Relaxed crystal structures

La3LuSe6 (Pnnm), relaxed in r2SCAN+rVV10:
{"group": "Pnnm", "cell": {"a": 14.683, "b": 17.661, "c": 4.166}, "sites": [["La", "4g", 0.2483, 0.1004, 0], ["La", "4g", 0.3191, 0.8492, 0], ["La", "4g", 0.4512, 0.2816, 0], ["Lu", "2a", 0, 0, 0], ["Lu", "2c", 0, 0.5, 0], ["Se", "4g", 0.104, 0.2458, 0], ["Se", "4g", 0.1248, 0.89, 0], ["Se", "4g", 0.1864, 0.71, 0], ["Se", "4g", 0.187, 0.4772, 0], ["Se", "4g", 0.4091, 0.5774, 0], ["Se", "4g", 0.4768, 0.1046, 0]]}

LuMoN3 (Pna21), relaxed in r2SCAN+rVV10:
{"group": "Pna2_1", "cell": {"a": 5.685, "b": 5.308, "c": 7.718}, "sites": [["Lu", "4a", 0.0739, 0.984, 0.25], ["Mo", "4a", 0.5415, 0.0179, 0.0264], ["N", "4a", 0.4686, 0.1072, 0.253], ["N", "4a", 0.2977, 0.691, 0.0594], ["N", "4a", 0.3162, 0.6893, 0.4471]]}

Lu2TaReN6 (Pc), relaxed in r2SCAN+rVV10:
{"group": "Pn", "cell": {"a": 5.338, "b": 5.631, "c": 7.739, "beta": 89.66}, "sites": [["Lu", "2a", 0.984, 0.8249, 0.25], ["Lu", "2a", 0.5153, 0.3117, 0.2501], ["Re", "2a", 0.0119, 0.2816, 0.019], ["Ta", "2a", 0.4855, 0.7768, 0.0202], ["N", "2a", 0.1044, 0.2221, 0.2461], ["N", "2a", 0.3906, 0.715, 0.259], ["N", "2a", 0.6997, 0.0545, 0.0568], ["N", "2a", 0.809, 0.5417, 0.0588], ["N", "2a", 0.6819, 0.0555, 0.4468], ["N", "2a", 0.8006, 0.5639, 0.4437]]}

LaLuW2N6 (Pc), relaxed in r2SCAN+rVV10:
{"group": "Pn", "cell": {"a": 5.551, "b": 5.557, "c": 7.951, "beta": 90.13}, "sites": [["La", "2a", 0.99, 0.7698, 0.25], ["Lu", "2a", 0.5137, 0.2982, 0.246], ["W", "2a", 0.0177, 0.2474, 0.0068], ["W", "2a", 0.5061, 0.7594, 0.0125], ["N", "2a", 0.0903, 0.2386, 0.2354], ["N", "2a", 0.4159, 0.7269, 0.2343], ["N", "2a", 0.6906, 0.0446, 0.0404], ["N", "2a", 0.7523, 0.5221, 0.0268], ["N", "2a", 0.6875, 0.0401, 0.4362], ["N", "2a", 0.7488, 0.5216, 0.4418]]}

LuScW2N6 (Pc), relaxed in r2SCAN+rVV10:
{"group": "Pn", "cell": {"a": 5.255, "b": 5.584, "c": 7.675, "beta": 90.4}, "sites": [["Lu", "2a", 0.984, 0.8209, 0.25], ["Sc", "2a", 0.5181, 0.3208, 0.2464], ["W", "2a", 0.0146, 0.2819, 0.0203], ["W", "2a", 0.4831, 0.7772, 0.0192], ["N", "2a", 0.1245, 0.2186, 0.2517], ["N", "2a", 0.3957, 0.7117, 0.2508], ["N", "2a", 0.6899, 0.052, 0.0594], ["N", "2a", 0.8031, 0.544, 0.0612], ["N", "2a", 0.6835, 0.0674, 0.439], ["N", "2a", 0.81, 0.5578, 0.4424]]}

Lu2WMoN6 (Pc), relaxed in r2SCAN+rVV10:
{"group": "Pn", "cell": {"a": 5.314, "b": 5.651, "c": 7.728, "beta": 89.88}, "sites": [["Lu", "2a", 0.984, 0.8227, 0.25], ["Lu", "2a", 0.516, 0.3193, 0.2508], ["Mo", "2a", 0.0171, 0.2885, 0.0245], ["W", "2a", 0.4841, 0.7847, 0.0237], ["N", "2a", 0.1047, 0.2216, 0.253], ["N", "2a", 0.3924, 0.7174, 0.2527], ["N", "2a", 0.6918, 0.047, 0.0592], ["N", "2a", 0.8057, 0.5475, 0.0575], ["N", "2a", 0.6892, 0.063, 0.4476], ["N", "2a", 0.8094, 0.5621, 0.4462]]}

LuScW2N6 (Pc), relaxed in r2SCAN:
{"group": "Pn", "cell": {"a": 5.269, "b": 5.597, "c": 7.7, "beta": 90.41}, "sites": [["Lu", "2a", 0.984, 0.8206, 0.25], ["Sc", "2a", 0.518, 0.3202, 0.2461], ["W", "2a", 0.0149, 0.2823, 0.0206], ["W", "2a", 0.4832, 0.7773, 0.0196], ["N", "2a", 0.1245, 0.2185, 0.251], ["N", "2a", 0.3957, 0.7115, 0.2502], ["N", "2a", 0.6901, 0.0509, 0.0594], ["N", "2a", 0.803, 0.5429, 0.0613], ["N", "2a", 0.6849, 0.0679, 0.439], ["N", "2a", 0.8091, 0.5583, 0.4425]]}

LuScW2N6 (C2/c), relaxed in r2SCAN+rVV10:
{"group": "C2/c", "cell": {"a": 10.823, "b": 9.09, "c": 6.005, "beta": 111.18}, "sites": [["Sc", "4e", 0, 0.9159, 0.25], ["Lu", "4e", 0, 0.2902, 0.25], ["W", "8f", 0.2887, 0.0947, 0.2579], ["N", "8f", 0.1049, 0.1076, 0.1441], ["N", "8f", 0.364, 0.2713, 0.3267], ["N", "8f", 0.3632, 0.9934, 0.058]]}

LuScW2N6 (R3), relaxed in r2SCAN+rVV10:
{"group": "R3", "cell": {"a": 5.383, "c": 14.011}, "sites": [["Lu", "3a", 0, 0, 0.283], ["Sc", "3a", 0, 0, 0.7919], ["W", "3a", 0, 0, 0.0154], ["W", "3a", 0, 0, 0.5129], ["N", "9b", 0.0547, 0.3377, 0.0731], ["N", "9b", 0.6586, 0.9249, 0.5723]]}

LuScW2N6 (Cm), relaxed in r2SCAN+rVV10:
{"group": "Cm", "cell": {"a": 11.294, "b": 15.024, "c": 5.331, "beta": 90.16}, "sites": [["Lu", "2a", 0, 0, 0], ["Lu", "2a", 0.2556, 0, 0.4839], ["Lu", "4b", 0.3269, 0.2509, 0.4978], ["Sc", "2a", 0.5, 0, 0.9983], ["Sc", "2a", 0.7516, 0, 0.4842], ["Sc", "4b", 0.0742, 0.2488, 0.9847], ["W", "4b", 0.046, 0.1296, 0.5205], ["W", "4b", 0.0456, 0.371, 0.5217], ["W", "4b", 0.2782, 0.3805, 0.0202], ["W", "4b", 0.2838, 0.1217, 0.0191], ["N", "2a", 0.0551, 0, 0.577], ["N", "2a", 0.3156, 0, 0.8715], ["N", "2a", 0.5562, 0, 0.5916], ["N", "2a", 0.8072, 0, 0.8552], ["N", "4b", 0.0209, 0.2493, 0.3569], ["N", "4b", 0.1331, 0.4072, 0.1653], ["N", "4b", 0.1381, 0.0963, 0.1646], ["N", "4b", 0.1927, 0.1528, 0.6666], ["N", "4b", 0.1921, 0.3466, 0.666], ["N", "4b", 0.2676, 0.2513, 0.0788], ["N", "4b", 0.3787, 0.4039, 0.2911], ["N", "4b", 0.3848, 0.0989, 0.2891], ["N", "4b", 0.4472, 0.1556, 0.7909], ["N", "4b", 0.448, 0.3463, 0.792]]}
